Relaxed point defects in BInCdO4 (Pnma)

Each is one defect in a periodic cell, named by the atoms that it adds and removes. Nearby atoms may have rearranged, and its site needn't be the most stable one. Unless it was free, the lattice is the bulk crystal's, which may come from another functional.

In in place of one O atom (B12Cd12In13O47, charge +5), loosely relaxed in r2SCAN:
84
Lattice="0 0 9.5614 10.1675 0 0 0 10.2541 0" pbc="T T T"
O 2.574 7.778 0.041
O 2.536 0.785 0.104
O 2.449 4.082 0.06
O 7.511 5.992 0.063
O 7.736 2.751 0.195
O 8.232 10.145 0.155
In 3.792 5.973 0.709
In 4.071 9.332 0.666
In 3.993 2.543 0.911
O 9.622 5.936 1.046
O 5.177 7.611 1.046
O 5.195 0.789 1.197
O 5.024 4.335 1.259
B 8.259 5.973 1.253
B 8.511 9.746 1.432
B 8.094 2.577 1.515
Cd 0.875 7.575 1.631
Cd 0.87 4.293 1.667
In 1.295 0.638 1.843
O 9.451 2.219 1.824
O 9.867 9.651 1.882
O 2.454 5.954 2.363
O 7.607 9.426 2.409
O 2.717 9.46 2.41
O 2.218 2.345 2.463
O 7.663 5.966 2.491
O 7.282 2.686 2.59
Cd 6.045 7.631 3.055
Cd 5.928 0.809 3.325
O 4.399 2.507 3.265
Cd 5.802 4.349 3.319
B 3.106 2.409 3.583
B 3.166 6.017 3.557
O 4.497 6.143 3.631
O 0.004 4.281 3.664
O 0.03 7.557 3.709
B 3.316 9.374 3.677
O 4.651 9.265 3.855
In 8.87 2.644 4.003
In 8.876 9.186 4.103
In 8.93 5.924 4.22
O 7.891 0.823 4.76
O 2.456 5.927 4.779
O 2.496 9.419 4.798
O 2.61 2.408 4.866
O 7.641 4.249 4.93
O 7.563 7.628 4.863
In 1.266 4.215 5.391
In 1.176 7.616 5.515
O 0.049 2.377 5.604
O 5.391 4.272 5.672
O 10.143 9.437 5.741
In 1.374 0.759 5.79
O 5.766 0.965 5.776
B 7.108 0.952 5.952
B 6.702 4.349 5.974
O 10.107 5.837 6.08
B 6.997 7.62 6.136
O 5.659 7.522 6.319
Cd 4.419 9.384 6.312
Cd 4.032 5.946 6.42
Cd 4.258 2.565 6.561
Cd 8.917 3.22 7.067
O 7.735 1.088 7.194
O 2.375 4.059 7.2
O 7.234 4.488 7.24
O 2.473 7.715 7.18
O 2.972 0.73 7.257
O 7.783 7.709 7.288
Cd 9.192 9.372 7.745
O 0.799 0.683 8.013
Cd 9.374 6.054 8.2
B 2.137 0.725 8.337
B 1.746 3.994 8.416
O 4.843 5.833 8.443
B 1.835 7.787 8.403
O 5.285 9.425 8.43
O 0.352 3.847 8.549
O 5.11 2.537 8.59
O 0.478 7.863 8.559
In 6.13 7.495 8.678
In 6.389 0.892 8.946
In 6.204 4.297 9.081
Cd 9.701 1.799 9.232

In in place of one O atom (B12Cd12In13O47, charge -1), loosely relaxed in r2SCAN:
84
Lattice="0 0 9.5614 10.1675 0 0 0 10.2541 0" pbc="T T T"
O 2.443 4.273 0.003
O 7.544 5.981 0.024
O 2.517 7.674 0.008
In 3.875 2.597 0.661
In 3.837 5.973 0.705
In 3.892 9.347 0.734
O 9.42 2.838 0.788
In 0.393 1.006 1.044
O 9.489 9.393 1.043
O 5.068 0.856 1.086
B 8.078 2.687 1.069
O 5.13 4.31 1.054
B 8.266 5.971 1.22
O 9.62 5.958 1.162
O 5.113 7.63 1.181
B 8.122 9.35 1.174
Cd 0.853 7.709 1.593
Cd 0.897 4.272 1.687
O 7.579 2.639 2.339
O 2.468 5.99 2.333
O 2.857 3.008 2.433
O 7.589 5.981 2.434
O 2.688 9.064 2.433
O 7.504 9.3 2.388
Cd 1.854 0.944 3.11
Cd 6.017 0.877 3.059
Cd 6.043 4.322 3.091
Cd 5.981 7.626 3.252
B 3.121 5.952 3.554
O 10.126 7.723 3.604
B 3.424 9.054 3.615
O 4.724 9.433 3.641
B 3.503 2.968 3.654
O 10.116 4.189 3.661
O 4.482 5.914 3.652
O 4.806 2.599 3.797
In 9.003 2.349 4.018
In 8.991 9.544 4.017
In 8.942 5.964 4.081
O 2.378 5.956 4.73
O 2.783 3.216 4.782
O 7.601 4.284 4.806
O 7.686 7.712 4.827
O 2.823 8.698 4.785
O 7.374 0.939 4.855
In 1.118 7.64 5.438
In 1.104 4.284 5.541
In 1.162 0.794 5.606
O 10.105 2.52 5.915
O 10.031 5.985 5.91
O 5.597 7.614 5.906
B 6.981 4.308 6.042
B 6.946 7.665 6.008
O 10.097 9.351 5.951
B 6.876 0.864 6.126
O 5.635 4.322 6.188
Cd 4.165 2.582 6.324
Cd 4.075 5.978 6.292
O 5.54 0.792 6.38
Cd 4.139 9.28 6.413
O 2.58 0.786 7.15
O 2.57 4.341 7.159
O 7.721 4.311 7.231
O 2.399 7.588 7.175
O 7.585 7.676 7.241
O 7.707 0.859 7.25
Cd 9.151 2.617 7.911
Cd 9.146 9.351 7.933
Cd 9.232 6.006 8.011
O 0.473 4.29 8.219
B 1.938 0.816 8.348
B 1.826 4.309 8.307
O 0.545 0.862 8.43
O 4.879 2.593 8.385
O 4.916 6.021 8.396
B 1.771 7.658 8.382
O 4.928 9.293 8.449
O 0.417 7.72 8.528
In 6.082 0.831 8.723
In 6.133 4.302 8.693
In 6.201 7.64 8.884
O 2.641 0.814 9.526
O 7.301 2.54 9.502
O 7.426 9.39 9.535

In in place of one O atom (B12Cd12In13O47, charge -3), loosely relaxed in r2SCAN:
84
Lattice="0 0 9.5614 10.1675 0 0 0 10.2541 0" pbc="T T T"
O 7.702 2.659 0.047
In 2.181 1.969 0.294
In 3.867 6.121 0.595
In 3.763 9.651 0.593
O 5.094 7.832 1.008
O 9.631 9.122 1.045
O 9.667 5.763 1.068
O 5.497 0.717 1.234
In 4.471 2.616 1.187
O 5.29 4.552 1.173
B 8.33 5.939 1.181
B 8.288 9.231 1.186
B 8.11 2.563 1.37
Cd 0.968 7.477 1.513
Cd 1.038 4.088 1.591
O 9.403 2.385 1.678
Cd 0.874 0.416 1.813
O 2.632 6.201 2.288
O 7.662 5.992 2.393
O 2.68 9.082 2.414
O 7.635 9.238 2.4
O 7.243 2.633 2.464
Cd 5.898 7.594 3.027
O 3.001 4.147 3.277
Cd 5.965 4.367 3.328
Cd 5.965 0.678 3.356
O 4.556 2.433 3.457
B 3.164 5.638 3.493
O 0.058 4.248 3.594
O 0 7.602 3.556
B 3.247 9.205 3.627
O 10.108 0.638 3.714
O 4.564 5.971 3.799
In 8.997 2.493 3.869
B 3.376 2.982 3.878
O 4.597 9.25 3.878
In 8.992 5.899 4.045
In 8.889 9.215 4.114
O 2.396 5.933 4.729
O 7.665 0.73 4.82
O 7.691 4.23 4.805
O 7.53 7.563 4.772
O 2.433 9.308 4.76
O 2.584 2.46 4.867
In 1.192 7.572 5.394
In 1.065 0.706 5.479
In 1.161 4.21 5.459
O 10.049 2.504 5.727
O 5.603 0.936 5.934
O 5.608 4.137 5.915
O 10.055 5.935 5.87
O 10.037 9.176 5.884
B 6.949 0.848 6.019
B 6.96 4.203 5.997
B 6.949 7.622 6.037
Cd 4.165 5.941 6.231
O 5.609 7.668 6.167
Cd 4.169 9.386 6.304
Cd 4.102 2.52 6.694
O 2.603 0.754 6.963
O 2.651 4.312 7.05
O 2.569 7.663 7.049
O 7.658 0.847 7.208
O 7.647 4.261 7.197
O 7.709 7.648 7.195
O 0.424 0.769 7.791
Cd 9.212 2.542 7.832
B 1.743 1.04 7.995
O 0.493 4.193 7.969
Cd 9.283 5.94 7.969
Cd 9.276 9.256 7.985
B 1.818 4.516 8.16
O 5.047 5.988 8.334
O 0.544 7.597 8.33
B 1.899 7.702 8.259
O 5.047 9.517 8.337
O 5.251 2.602 8.538
In 6.177 7.751 8.737
In 6.357 0.847 8.89
In 6.318 4.375 8.868
O 2.214 5.126 9.294
O 2.591 7.887 9.44
O 7.59 9.341 9.538
O 7.603 6.071 9.55

In in place of one O atom (B12Cd12In13O47, charge +4, atomic moments summing to 0.7 μB), loosely relaxed in r2SCAN:
84
Lattice="0 0 9.5614 10.1675 0 0 0 10.2541 0" pbc="T T T"
O 7.541 5.961 0.034
O 7.74 2.563 0.147
O 2.491 4.099 0.098
O 7.865 9.583 0.07
Cd 0.437 1.843 0.292
In 3.956 9.37 0.588
In 3.883 5.994 0.699
In 3.968 2.512 0.907
O 9.654 5.938 1.027
O 5.175 7.686 1.047
O 5.159 0.757 1.224
O 5.069 4.321 1.221
B 8.292 5.988 1.216
B 8.51 9.605 1.287
O 9.926 9.727 1.25
B 8.052 2.51 1.49
Cd 0.862 7.629 1.473
Cd 0.954 4.398 1.747
O 9.363 2.253 1.918
O 2.512 6.012 2.348
O 7.689 6.052 2.449
O 2.726 9.345 2.359
O 2.103 2.153 2.463
O 7.803 9.499 2.457
O 7.204 2.688 2.554
In 1.017 0.298 2.75
Cd 6.075 7.689 3.024
O 4.272 2.595 3.209
Cd 5.872 0.871 3.318
Cd 5.789 4.362 3.325
B 2.981 2.431 3.548
B 3.198 6.044 3.56
O 0.056 7.745 3.622
B 3.328 9.332 3.622
O 0.012 4.344 3.671
O 4.535 6.164 3.65
O 4.646 9.259 3.875
In 8.807 2.744 4.043
In 8.964 6.033 4.155
In 8.831 9.289 4.259
O 2.424 9.48 4.684
O 7.819 0.901 4.79
O 2.473 5.948 4.767
O 7.567 7.68 4.845
O 2.521 2.512 4.851
O 7.628 4.39 4.854
In 1.186 4.276 5.464
In 1.191 7.666 5.477
O 5.667 1 5.716
O 10.088 2.509 5.713
In 1.245 0.872 5.762
O 5.479 4.247 5.768
O 10.143 9.435 5.872
B 6.997 0.939 5.951
B 6.818 4.322 5.995
O 10.117 5.964 5.997
B 6.997 7.639 6.128
O 5.662 7.574 6.282
Cd 4.366 9.389 6.292
Cd 4.103 5.961 6.399
Cd 4.217 2.593 6.551
O 2.908 0.742 7.104
O 2.557 7.753 7.095
O 7.594 0.905 7.2
O 2.385 4.167 7.233
O 7.429 4.308 7.235
O 7.793 7.684 7.264
Cd 8.926 2.688 7.557
Cd 9.268 9.365 7.917
O 0.759 0.823 7.988
Cd 9.31 5.951 8.082
B 2.141 0.764 8.234
B 1.889 7.722 8.307
O 4.949 5.883 8.428
O 0.531 7.708 8.424
O 5.172 9.434 8.387
B 1.772 4.045 8.453
O 5.093 2.516 8.582
O 0.4 3.841 8.608
In 6.211 7.601 8.73
In 6.354 0.833 8.987
In 6.23 4.266 9.015
O 2.57 0.84 9.538
O 2.602 7.712 9.517

In in place of one O atom (B12Cd12In13O47, charge -2, atomic moments summing to 0.7 μB), loosely relaxed in r2SCAN:
84
Lattice="0 0 9.5614 10.1675 0 0 0 10.2541 0" pbc="T T T"
O 7.708 2.61 0.014
In 2.097 1.907 0.33
In 3.876 6.107 0.592
In 3.811 9.528 0.632
O 9.658 5.806 1.033
O 5.126 7.793 1.011
O 9.599 9.118 1.029
O 5.329 0.754 1.227
In 4.371 2.683 1.181
O 5.296 4.539 1.182
B 8.32 5.952 1.175
B 8.26 9.254 1.19
B 8.225 2.572 1.303
Cd 0.946 7.47 1.516
O 9.546 2.519 1.554
Cd 1.073 4.229 1.604
Cd 0.965 0.243 1.879
O 2.612 6.152 2.269
O 7.384 2.566 2.43
O 7.674 5.996 2.398
O 2.735 9.002 2.432
O 7.615 9.282 2.409
Cd 5.917 7.584 3.042
Cd 5.975 0.7 3.329
O 2.957 4.135 3.336
Cd 6.012 4.351 3.3
O 4.585 2.469 3.417
B 3.175 5.64 3.494
O 0.056 4.291 3.577
O 10.156 7.632 3.565
O 10.101 0.66 3.683
B 3.289 9.186 3.65
In 9.04 2.516 3.833
O 4.574 5.951 3.761
B 3.397 2.967 3.887
O 4.634 9.25 3.892
In 8.981 5.929 4.078
In 8.864 9.243 4.135
O 2.421 5.977 4.727
O 7.645 0.736 4.829
O 7.684 4.235 4.799
O 7.527 7.569 4.786
O 2.449 9.324 4.756
O 2.631 2.398 4.866
In 1.201 4.234 5.405
In 1.191 7.589 5.403
In 1.078 0.717 5.462
O 10.092 2.532 5.684
O 5.573 0.95 5.934
O 5.591 4.131 5.906
O 10.075 5.927 5.886
O 10.045 9.202 5.882
B 6.92 0.85 6.02
B 6.942 4.205 5.985
B 6.958 7.63 6.056
Cd 4.166 5.945 6.232
O 5.619 7.676 6.208
Cd 4.171 9.396 6.316
Cd 4.094 2.524 6.7
O 2.587 0.747 6.993
O 2.604 4.304 7.044
O 2.575 7.676 7.053
O 7.614 0.843 7.218
O 7.624 4.264 7.19
O 7.732 7.654 7.205
Cd 9.16 2.549 7.74
O 0.386 0.799 7.78
B 1.703 1.037 7.993
Cd 9.292 5.937 7.984
Cd 9.263 9.267 7.996
O 0.466 4.149 8.063
B 1.793 4.475 8.175
O 5.036 5.974 8.332
O 0.545 7.609 8.325
B 1.897 7.706 8.254
O 5.014 9.518 8.368
O 5.185 2.61 8.591
In 6.182 7.739 8.713
In 6.326 0.859 8.918
In 6.311 4.367 8.87
O 2.244 5.037 9.323
O 7.581 6.055 9.55
O 2.585 7.858 9.45
O 7.547 9.373 9.551

In in place of one Cd atom (B12Cd11In13O48, charge +1), loosely relaxed in r2SCAN:
84
Lattice="0 0 9.5614 10.1675 0 0 0 10.2541 0" pbc="T T T"
O 7.666 2.555 0.036
O 7.593 5.981 0.03
O 7.665 9.408 0.036
O 2.487 0.854 0.058
In 3.906 5.981 0.656
In 3.944 2.577 0.785
In 3.942 9.386 0.781
O 5.157 4.302 1.133
O 5.156 7.661 1.13
O 5.154 0.853 1.157
O 9.714 2.453 1.245
B 8.292 5.982 1.245
O 9.649 5.983 1.177
O 9.717 9.507 1.241
B 8.34 2.516 1.256
B 8.342 9.445 1.255
In 0.907 0.853 1.627
Cd 0.899 4.297 1.559
Cd 0.902 7.665 1.562
O 2.379 2.444 2.321
O 2.563 5.981 2.329
O 2.384 9.517 2.322
O 7.638 2.556 2.444
O 7.642 9.406 2.444
O 7.619 5.982 2.454
Cd 5.975 0.854 3.242
Cd 6.002 4.286 3.205
Cd 6.004 7.676 3.201
O 4.498 2.59 3.345
O 4.502 9.372 3.354
B 3.157 2.519 3.492
B 3.23 5.981 3.543
B 3.161 9.441 3.494
O 0.096 0.853 3.602
O 0.07 4.27 3.636
O 0.07 7.692 3.639
O 4.581 5.983 3.655
In 8.995 2.57 4.086
In 8.997 5.981 4.091
In 8.995 9.391 4.088
O 2.501 5.979 4.747
O 7.688 0.855 4.803
O 2.562 2.523 4.75
O 7.678 4.266 4.811
O 7.676 7.698 4.811
O 2.561 9.437 4.751
In 1.21 0.853 5.479
In 1.191 4.281 5.472
In 1.192 7.68 5.475
O 5.557 0.856 5.806
O 10.145 2.551 5.899
O 5.59 4.212 5.904
O 10.12 5.981 5.931
O 5.592 7.746 5.912
O 10.145 9.411 5.9
B 6.913 0.855 5.977
B 6.945 4.245 6.008
B 6.946 7.716 6.009
Cd 4.213 5.98 6.315
Cd 4.155 9.407 6.447
Cd 4.153 2.555 6.452
O 2.535 4.247 7.126
O 2.539 7.713 7.125
O 2.502 0.855 7.191
O 7.553 0.855 7.201
O 7.616 4.259 7.22
O 7.621 7.702 7.221
Cd 9.235 2.569 7.92
Cd 9.236 9.393 7.922
Cd 9.268 5.98 7.989
B 1.865 4.246 8.34
B 1.866 7.715 8.338
B 1.803 0.855 8.385
O 0.508 4.247 8.439
O 5.041 5.979 8.382
O 0.51 7.712 8.432
O 0.447 0.856 8.469
O 5.045 2.551 8.474
O 5.045 9.411 8.471
In 6.286 0.854 8.909
In 6.275 4.275 8.871
In 6.274 7.686 8.868
O 2.594 4.25 9.543
O 2.592 7.711 9.543
